Relaxed structures from a DFT study of W on Sn's site in SnO2 (P42/mnm)

They can include metastable forms and reference structures, such as a clean host or a free molecule. Learned potentials proposed many of the starting structures, and made any amorphous part.

The perfect supercell (48 O and 24 Sn atoms), relaxed in HSE06:
72
Lattice="0 0 -9.602 -9.5191 0 3.2007 4.7596 9.5191 0" pbc="T T T"
O -0.915 0.929 -8.001
Sn -2.38 2.38 -8.002
O 0.915 3.831 -8.002
O -0.915 5.689 -8.001
Sn 2.38 7.139 -8.002
O 0.915 8.59 -8.002
Sn -4.76 0 -6.401
Sn 0 0 -6.401
O -8.055 1.451 -6.401
O -3.295 1.451 -6.401
O -6.224 3.309 -6.402
O -1.464 3.309 -6.402
Sn -4.76 4.76 -6.401
Sn 0 4.76 -6.401
O -3.295 6.211 -6.401
O 1.464 6.211 -6.401
O -1.464 8.068 -6.402
O 3.295 8.068 -6.402
O -5.675 0.929 -4.801
O -0.915 0.929 -4.801
Sn -7.139 2.38 -4.801
Sn -2.38 2.38 -4.801
O -3.844 3.831 -4.801
O 0.915 3.831 -4.801
O -5.675 5.689 -4.801
O -0.915 5.689 -4.801
Sn -2.38 7.139 -4.801
Sn 2.38 7.139 -4.801
O -3.844 8.59 -4.801
O 0.915 8.59 -4.801
Sn -4.76 0 -3.201
Sn 0 0 -3.201
O -8.055 1.451 -3.2
O -3.295 1.451 -3.2
O -6.224 3.309 -3.201
O -1.464 3.309 -3.201
Sn -4.76 4.76 -3.201
Sn 0 4.76 -3.201
O -3.295 6.211 -3.2
O 1.464 6.211 -3.2
O -1.464 8.068 -3.201
O 3.295 8.068 -3.201
O -5.675 0.929 -1.6
O -0.915 0.929 -1.6
Sn -7.139 2.38 -1.6
Sn -2.38 2.38 -1.6
O -3.844 3.831 -1.601
O 0.915 3.831 -1.601
O -5.675 5.689 -1.6
O -0.915 5.689 -1.6
Sn -2.38 7.139 -1.6
Sn 2.38 7.139 -1.6
O -3.844 8.59 -1.601
O 0.915 8.59 -1.601
Sn -4.76 0 0
Sn 0 0 0
O -8.055 1.451 0
O -3.295 1.451 0
O -6.224 3.309 0
O -1.464 3.309 0
Sn -4.76 4.76 0
Sn 0 4.76 0
O -3.295 6.211 0
O 1.464 6.211 0
O -1.464 8.068 0
O 3.295 8.068 0
O -5.675 0.929 1.601
Sn -7.139 2.38 1.6
O -3.844 3.831 1.6
O -5.675 5.689 1.601
Sn -2.38 7.139 1.6
O -3.844 8.59 1.6
